Relaxed structures: amorphous C83Si17 at 2.078 g/cm³

A learned potential made each cell by melting and quenching, and DFT then relaxed it at 0 K.

A cell of the glass, at a fixed density (C83Si17), relaxed in r2SCAN+rVV10:
100
Lattice="10.5617 0 0 0 10.5617 0 0 0 10.5617" pbc="T T T"
Si 7.635 4.437 0.242
Si 0.183 5.299 0.191
C 4.082 2.787 0.525
C 3.793 1.36 0.653
C 3.778 6.552 0.748
C 0.418 2.798 0.849
C 1.377 3.966 0.788
Si 6.102 2.772 0.914
C 3.618 9.186 1.074
C 0.913 7.705 1.243
C 3.279 7.854 1.321
C 10.06 8.273 1.31
C 9.752 0.15 1.642
C 9.642 5.758 1.664
C 4.448 3.503 1.779
C 3.303 0.863 1.918
C 9.289 7.088 1.892
Si 3.531 5.121 2.049
C 1.984 8.015 2.022
C 2.891 10.056 1.984
C 10.336 2.567 2.056
C 1.802 4.525 2.062
C 9.627 9.392 2.206
C 10.061 1.218 2.453
C 9.258 4.86 2.675
C 1.922 9.333 2.691
C 4.436 2.691 3.036
C 3.562 1.575 3.136
C 10.201 3.708 3.088
C 8.635 7.52 3.09
C 1.073 4.405 3.207
C 8.885 8.928 3.284
C 8.227 5.266 3.578
C 10.351 0.876 3.841
C 3.869 5.379 3.819
C 7.916 6.598 3.908
C 6.068 4.201 4.022
C 5.282 2.967 4.118
C 5.277 5.356 4.132
C 7.478 4.193 4.183
Si 0.915 9.957 4.159
C 3.313 1.071 4.443
C 9.726 3.201 4.493
C 1.554 4.796 4.497
C 10.177 1.814 4.791
C 8.231 3.21 4.76
C 2.914 5.24 4.811
C 2.369 0.151 4.886
Si 8.362 9.66 4.925
C 5.713 6.207 5.201
C 7.046 6.771 5.195
C 5.238 2.251 5.357
C 4.149 1.375 5.582
Si 0.384 4.278 5.697
C 7.733 2.413 5.827
C 0.48 9.058 5.832
C 9.659 8.557 5.931
C 10.048 1.679 6.246
C 3.446 5.317 6.202
C 2.604 10.358 6.232
C 6.317 2.299 6.335
C 4.833 5.928 6.315
C 7.585 7.112 6.471
C 8.664 1.794 6.64
C 3.743 0.563 6.724
C 8.957 7.629 6.717
C 1.636 9.302 6.692
C 0.495 1.882 7.069
C 1.356 4.14 7.323
C 2.722 4.85 7.329
C 5.447 6.02 7.591
C 6.168 1.909 7.659
C 6.832 6.622 7.667
C 1.247 2.641 7.841
C 2.14 8.607 7.814
Si 4.822 0.735 8.251
Si 7.897 1.678 8.283
Si 9.452 6.88 8.333
C 5.948 9.712 8.346
Si 10.414 4.795 8.4
C 3.007 8.065 8.588
C 3.296 5.058 8.696
C 4.704 5.588 8.726
C 7.623 6.501 8.841
C 7.116 10.037 8.85
C 1.459 2.422 9.241
Si 4.881 8.535 9.207
C 8.185 0.137 9.254
Si 9.215 3.163 9.47
C 10.512 7.754 9.61
Si 2.631 6.6 9.751
Si 2.697 3.545 10.001
C 4.13 0.487 10.118
C 0.288 2.082 10.101
C 7.131 6.013 10.092
Si 5.35 6.5 10.193
Si 9.638 0.032 10.361
C 9.93 8.731 10.411
C 0.943 6.974 10.486
C 4.208 9.704 10.457

A cell of the glass, at a fixed density (C83Si17), relaxed in r2SCAN+rVV10:
100
Lattice="10.5617 0 0 0 10.5617 0 0 0 10.5617" pbc="T T T"
C 6.036 0.841 0.184
C 9.072 0.51 0.377
C 5.089 4.917 0.408
C 4.618 1.212 0.591
C 3.41 6.811 0.609
C 4.433 2.658 0.701
C 9.639 2.708 0.684
C 3.767 5.465 0.743
C 6.226 10.067 0.802
C 8.746 9.835 0.942
C 7.428 9.427 1.138
C 9.795 1.434 1.208
C 6.193 5.083 1.232
C 7.269 4.095 1.276
C 2.851 4.519 1.279
C 4.084 0.196 1.358
Si 6.405 2.443 1.361
C 2.235 7.188 1.35
C 5.062 9.682 1.441
C 3.298 3.189 1.512
C 1.505 4.919 1.531
C 1.211 6.282 1.53
C 9.725 3.857 1.556
C 0.018 7.046 1.812
C 0.342 8.45 1.77
C 1.8 8.52 1.815
C 8.548 4.488 1.862
C 0.576 3.967 1.99
C 7.351 8.393 2.108
C 9.64 9.247 2.056
C 9.294 6.831 2.331
C 3.049 0.138 2.394
C 5.019 8.642 2.436
C 2.529 2.512 2.464
C 10.113 1.106 2.551
C 1.168 2.908 2.634
C 8.725 8.134 2.583
C 2.718 9.272 2.587
C 6.213 7.86 2.657
C 8.472 5.701 2.762
Si 6.491 5.997 2.891
C 2.715 1.22 3.144
C 9.742 10.381 3.071
C 0.362 1.908 3.298
C 3.893 8.623 3.26
Si 6.072 2.344 3.675
Si 5.089 4.468 4.271
Si 8.691 8.457 4.412
C 9.377 10.144 4.372
C 2.171 1.137 4.546
C 0.848 1.508 4.598
Si 8.859 5.415 4.72
C 4.016 8.248 4.67
C 1.989 6.621 4.997
C 1.008 5.883 5.07
Si 7.26 3.714 5.156
C 0.048 4.89 5.302
C 9.294 0.559 5.446
Si 5.021 1.077 5.366
C 8.567 7.075 5.433
C 3.183 7.262 5.37
C 3.137 0.764 5.547
C 10.291 1.574 5.58
C 5.077 8.665 5.558
C 5.956 9.884 5.637
C 5.642 3.99 6.148
C 7.263 9.814 6.123
C 0.384 3.925 6.292
C 8.195 0.447 6.35
C 10.102 2.655 6.467
C 5.233 2.587 6.586
C 3.802 6.956 6.603
C 4.944 7.837 6.757
Si 8.105 8.14 6.854
C 1.565 4.249 7.024
Si 2.869 0.002 7.109
C 2.461 5.01 7.407
C 8.228 1.311 7.472
C 9.133 2.446 7.489
Si 5.283 5.028 7.728
C 3.541 5.927 7.666
C 5.053 2.397 7.949
Si 6.382 7.15 7.937
Si 1.122 9.301 7.995
C 4.408 10.495 8.136
C 5.167 1.022 8.432
Si 4.877 8.734 8.517
Si 9.399 9.149 8.479
C 9.214 3.247 8.724
C 7.63 0.997 8.807
C 9.657 4.553 8.809
C 5.158 3.533 8.864
C 10.082 5.673 9.075
Si 0.03 7.35 9.051
C 1.693 7.981 9.056
C 6.364 0.916 9.279
Si 3.334 7.303 9.347
C 8.621 1.2 9.837
C 9.084 2.536 9.912
C 4.938 3.62 10.227

A cell of the glass, at a fixed density (C83Si17), relaxed in r2SCAN+rVV10:
100
Lattice="10.5617 0 0 0 10.5617 0 0 0 10.5617" pbc="T T T"
C 5.767 0.033 0.237
C 2.875 2.67 0.18
C 0.341 4.497 0.154
C 4.453 0.617 0.342
C 10.541 3.153 0.442
C 0.776 0.22 0.546
C 4.171 1.984 0.666
C 7.62 8.481 0.65
C 8.956 8.945 0.733
C 2.172 10.33 0.927
C 6.759 0.706 0.979
Si 1.478 6.941 1.048
C 5.224 2.69 1.33
C 0.982 5.172 1.26
C 8.111 0.456 1.517
C 6.428 1.986 1.469
C 9.138 10.109 1.507
Si 2.414 3.848 1.594
C 6.589 8.588 1.643
C 10.381 2.874 1.788
C 3.203 7.128 1.847
C 10.476 0.177 1.881
C 3.977 4.747 1.931
C 5.169 4.018 1.957
C 7.567 2.559 2.115
C 8.554 1.616 2.185
C 5.479 8.783 2.17
C 2.217 9.868 2.21
C 10.035 1.583 2.447
C 3.99 6.123 2.38
C 7.55 3.868 2.585
C 0.369 5.105 2.573
C 6.323 4.56 2.655
C 0.606 7.461 2.694
Si 3.646 8.729 2.677
C 10.12 3.908 2.849
C 0.838 9.953 2.933
C 8.701 4.416 3.116
C 0.369 6.217 3.352
C 0.228 8.591 3.375
C 6.225 5.702 3.52
C 4.956 6.368 3.499
C 10.419 1.841 3.905
C 8.591 5.427 4.041
C 10.48 3.174 4.121
C 7.401 6.103 4.3
C 4.675 7.276 4.541
C 3.756 8.335 4.485
Si 0.718 0.417 4.649
C 10.014 8.567 4.663
Si 3.404 4.603 4.936
Si 10.142 5.886 4.974
C 0.239 4.043 5.276
C 7.679 7.098 5.394
C 10.293 9.631 5.491
C 1.727 4.191 5.622
C 9.196 7.496 5.611
C 2.088 0.998 5.716
C 3.575 8.837 5.81
C 5.245 7.171 5.896
C 6.673 7.417 6.276
Si 2.259 2.573 6.531
Si 2.626 10.145 6.589
C 4.485 8.167 6.665
Si 9.883 3.54 6.875
Si 1.816 5.662 6.894
C 9.962 9.346 6.883
Si 4.254 5.829 6.971
C 9.415 8.076 7.002
C 9.165 1.868 7.208
Si 7.511 1.216 7.568
C 5.026 2.644 7.593
C 6.344 2.785 7.628
C 6.602 8.077 7.593
C 3.727 2.731 7.69
C 5.262 8.559 7.801
C 10.245 1.116 7.861
C 0.856 3.226 7.932
C 10.518 10.305 7.855
Si 9.095 5.309 8.28
C 8.958 7.369 8.327
Si 6.718 4.457 8.387
C 2.347 9.736 8.399
C 1.484 4.502 8.51
C 0.652 1.986 8.557
C 7.542 7.998 8.648
C 1.036 9.83 8.776
C 4.865 9.293 8.937
Si 3.23 3.855 9.213
Si 4.858 5.617 9.267
C 3.5 9.688 9.308
C 0.38 5.221 9.414
C 10.032 7.581 9.44
C 0.466 6.72 9.811
C 7.057 8.561 9.86
C 5.911 9.464 9.876
C 0.383 9.737 10.099
Si 1.154 1.889 10.324
C 9.961 8.799 10.275
C 3.34 10.343 10.543

A cell of the glass, at a fixed density (C83Si17), relaxed in r2SCAN+rVV10:
100
Lattice="10.5617 0 0 0 10.5617 0 0 0 10.5617" pbc="T T T"
C 3.101 0.843 0.139
C 3.956 8.38 0.287
C 6.453 8.338 0.495
C 3.298 3.728 0.6
C 3.253 5.206 0.613
C 2.609 8.93 0.559
C 5.103 8.853 0.824
C 10.099 2.052 0.987
C 9.91 7.751 1.03
C 8.98 4.282 1.321
C 1.765 8.177 1.313
C 3.587 1.276 1.409
C 8.538 7.121 1.382
C 7.22 7.86 1.556
C 3.433 2.733 1.671
C 9.674 3.179 1.795
C 0.356 8.605 1.755
C 2.84 5.742 1.883
C 10.52 0.989 1.97
C 2.177 7.019 2.147
C 4.945 9.593 2.08
C 0.127 10.136 2.203
C 4.13 0.192 2.339
Si 8.567 5.559 2.554
C 3.238 3.39 2.929
C 2.948 4.803 2.947
C 6.544 7.779 2.889
C 10.167 3.064 3.123
C 5.461 8.745 3.13
C 0.084 1.72 3.23
Si 6.062 5.854 3.185
C 0.461 8.249 3.264
C 1.667 7.348 3.448
C 0.304 9.705 3.518
C 3.851 0.259 3.696
C 9.784 5.334 3.93
C 10.339 4.028 4.142
C 3.186 2.748 4.19
Si 9.932 7.112 4.404
C 4.861 8.707 4.412
C 0.546 1.319 4.476
C 3.546 1.39 4.545
Si 7.778 7.935 4.514
C 3.957 9.718 4.584
Si 3.094 5.381 4.655
C 1.993 6.863 4.729
C 0.604 10.469 4.667
C 4.976 5.742 4.783
C 7.313 0.287 5.364
C 2.873 3.572 5.391
C 7.566 9.593 5.367
Si 0.829 2.937 5.504
C 6.977 1.507 5.75
Si 5.251 7.34 5.693
C 1.232 9.736 5.701
Si 5.033 1.625 5.848
Si 2.869 10.461 5.836
Si 0.965 7.895 5.902
C 7.133 7.148 6.196
Si 5.234 4.701 6.306
C 4.133 3.191 6.374
C 8.006 2.195 6.548
C 7.061 4.612 6.711
C 7.768 5.875 6.819
C 7.912 3.511 6.957
Si 7.44 8.791 7.05
C 9.303 1.589 7.082
C 10.535 2.61 7.18
C 4.375 7.147 7.362
Si 4.265 0.161 7.507
C 4.297 5.78 7.539
C 9.093 5.81 7.48
Si 10.23 7.246 7.655
C 3.764 2.889 7.757
Si 9.469 4.016 7.849
C 9.727 0.478 7.854
C 8.898 8.525 8.072
C 3.541 1.61 8.321
C 4.946 9.248 8.37
C 9.743 9.721 8.368
C 4.239 7.934 8.547
C 6.317 9.209 8.585
C 3.815 5.22 8.749
Si 0.466 1.407 8.78
C 3.572 3.851 8.754
C 0.337 9.343 9.148
C 8.12 7.861 9.238
C 0.366 7.857 9.294
C 1.244 10.356 9.548
C 3.159 1.8 9.672
C 9.508 3.555 9.661
C 6.94 8.458 9.662
C 3.916 7.372 9.78
C 3.268 3.169 9.921
C 3.592 5.963 9.954
C 10.126 2.35 10.147
Si 8.719 6.323 10.165
C 10.31 7.242 10.367
C 2.326 10.193 10.43
C 8.87 4.483 10.5

A cell of the glass, at a fixed density (C83Si17), relaxed in r2SCAN+rVV10:
100
Lattice="10.5617 0 0 0 10.5617 0 0 0 10.5617" pbc="T T T"
C 10.446 9.227 0.281
C 1.343 0.703 0.398
Si 9.931 6.4 0.377
C 3.446 7.962 0.418
C 9.609 4.484 0.51
C 2.17 8.318 0.818
C 3.921 3.103 0.867
C 2.947 2.167 0.993
C 8.552 0.411 1.109
C 8.731 1.796 1.075
C 4.977 5.783 1.227
C 4.691 8.294 1.178
C 5.433 7.088 1.622
C 1.508 0.637 1.821
C 10.371 9.402 1.818
C 9.433 3.965 1.854
C 2.205 9.065 2.079
C 2.525 1.494 2.206
C 9.144 2.595 2.158
C 4.393 3.62 2.234
C 5.23 4.783 2.19
C 9.025 10.16 2.269
Si 9.755 7.65 2.358
C 4.676 9.171 2.389
C 6.472 7.143 2.505
C 1.034 9.968 2.471
C 8.289 8.784 2.578
C 6.992 8.462 2.728
C 3.372 9.311 2.868
C 5.901 9.347 3.155
Si 8.995 5.011 3.338
Si 6.609 5.496 3.292
C 3.256 1.677 3.429
C 9.282 0.507 3.474
C 9.298 1.902 3.457
C 3.929 3.014 3.512
C 10.223 6.41 3.639
C 0.756 10.006 3.944
C 3.149 9.752 4.295
C 6.286 9.889 4.424
C 10.034 10.233 4.436
C 3.405 0.718 4.459
C 0.646 6.018 4.491
C 1.744 9.43 4.717
Si 9.157 3.283 4.834
C 3.915 3.497 4.956
Si 5.919 0.992 5.223
Si 2.32 5.944 5.349
C 7.107 9.006 5.339
Si 6.942 3.209 5.505
Si 5.833 5.419 5.511
C 9.665 9.449 5.538
C 3.929 4.872 5.622
C 4.006 1.138 5.749
C 0.65 5.168 5.707
C 1.404 8.591 5.77
Si 3.895 8.712 5.838
C 3.847 2.557 6.032
C 8.359 8.973 5.951
C 10.173 4.195 6.218
Si 5.943 7.777 6.217
C 0.085 8.623 6.166
C 2.415 7.603 6.309
C 6.793 0.978 6.828
C 7.359 2.232 7.031
C 3.832 4.548 7.14
C 8.652 8.11 7.134
C 10.107 7.811 7.283
Si 3.876 10.52 7.28
C 3.815 3.165 7.366
Si 0.326 6.064 7.392
C 9.828 4.454 7.561
C 2.19 7.236 7.807
C 6.332 8.359 7.984
C 7.732 7.882 8.091
Si 6.304 10.324 8.113
C 8.073 2.639 8.193
C 3.84 5.375 8.303
C 2.387 0.398 8.376
C 8.996 3.7 8.498
C 3.312 6.655 8.577
Si 0.962 8.34 8.648
C 3.681 2.635 8.794
C 1.339 10.135 8.874
C 2.766 1.557 9.136
C 7.954 1.757 9.34
C 7.518 0.421 9.435
C 4.291 4.797 9.558
Si 5.755 7.919 9.774
C 4.13 3.443 9.918
C 3.872 7.054 9.884
Si 8.207 7.515 9.858
C 9.189 3.642 9.999
C 0.712 10.355 10.151
C 8.997 9.086 10.298
C 2.298 1.578 10.446
C 8.641 2.397 10.384
C 4.401 5.805 10.501
C 0.839 8.004 10.543
C 8.26 10.29 10.48

A cell of the glass, at a fixed density (C83Si17), relaxed in r2SCAN+rVV10:
100
Lattice="10.5617 0 0 0 10.5617 0 0 0 10.5617" pbc="T T T"
Si 7.798 6.656 0.095
C 9.587 6.475 0.373
C 3.068 1.714 0.604
C 4.553 5.836 0.649
Si 0.306 7.844 0.575
C 6.268 4.066 0.733
C 2.297 4.074 0.75
Si 6.465 8.453 1.032
C 2.548 2.873 1.333
C 6.653 2.856 1.315
C 4.283 10.255 1.294
C 5.341 4.908 1.386
C 3.324 6.191 1.455
C 3.676 0.906 1.583
C 2.295 5.27 1.599
C 0.691 7.907 2.617
C 1.327 5.297 2.707
C 3.728 6.789 2.736
Si 5.021 9.357 2.734
C 2.669 2.566 2.796
C 6.569 2.702 2.786
C 5.17 4.763 2.782
C 3.505 1.474 2.893
C 0.576 6.464 3.046
C 1.97 8.621 3.068
C 10.177 8.797 3.265
C 3.233 7.941 3.389
C 5.72 3.677 3.499
C 0.86 4.177 3.511
C 4.491 5.797 3.452
C 7.304 1.826 3.592
C 0.231 10.016 3.686
C 1.658 2.979 3.79
C 1.648 9.769 3.758
C 10.111 6.068 3.92
C 9.018 8.28 4.021
Si 8.253 0.332 4.086
C 10.05 0.561 4.189
C 10.239 4.67 4.237
Si 4.186 0.484 4.294
C 9.089 6.899 4.424
C 8.084 9.137 4.684
C 10.38 1.762 4.808
C 1.275 2.077 4.832
C 5.269 3.478 4.829
C 4.309 5.7 4.823
C 3.385 7.974 4.855
C 2.48 10.298 4.909
C 7.841 1.874 5.021
C 9.268 4.079 5.071
C 9.249 2.593 5.339
C 8.229 6.368 5.432
C 4.55 4.484 5.508
C 3.739 6.78 5.496
C 2.908 9.037 5.637
C 1.956 0.962 5.671
C 8.282 4.945 5.724
Si 5.197 1.952 5.883
C 7.461 8.699 5.904
C 7.454 7.288 6.219
C 7.028 1.722 6.311
C 4.037 4.234 6.845
C 7.446 4.467 6.798
C 3.356 6.548 6.796
C 7.639 0.458 7.027
C 2.704 8.816 6.997
C 7.12 9.614 6.989
C 2.019 1.048 7.073
C 7.328 3.007 7.219
Si 9.131 2.455 7.431
C 4.331 2.877 7.43
C 6.819 6.817 7.417
C 3.304 5.29 7.462
C 2.788 7.546 7.544
C 8.795 0.666 7.737
C 6.904 5.422 7.703
C 6.671 9.152 8.23
Si 2.338 10.105 8.158
Si 2.673 2.317 8.29
C 6.227 7.78 8.345
Si 5.973 2.87 8.547
C 2.503 5.535 8.65
C 2.256 6.952 8.776
Si 9.391 0.08 9.45
C 5.284 7.477 9.415
C 1.209 9.127 9.35
Si 1.769 4.131 9.523
Si 6.426 4.958 9.523
C 3.54 10.523 9.52
Si 9.48 2.549 9.711
C 1.576 7.748 9.701
C 3.092 1.275 9.826
C 5.095 6.173 9.939
Si 7.186 10.02 9.937
C 10.467 4.139 10.086
C 0.066 9.426 10.069
Si 7.082 1.806 10.359
C 4.998 8.537 10.386
C 10.025 5.275 10.539
C 4.224 9.722 10.514
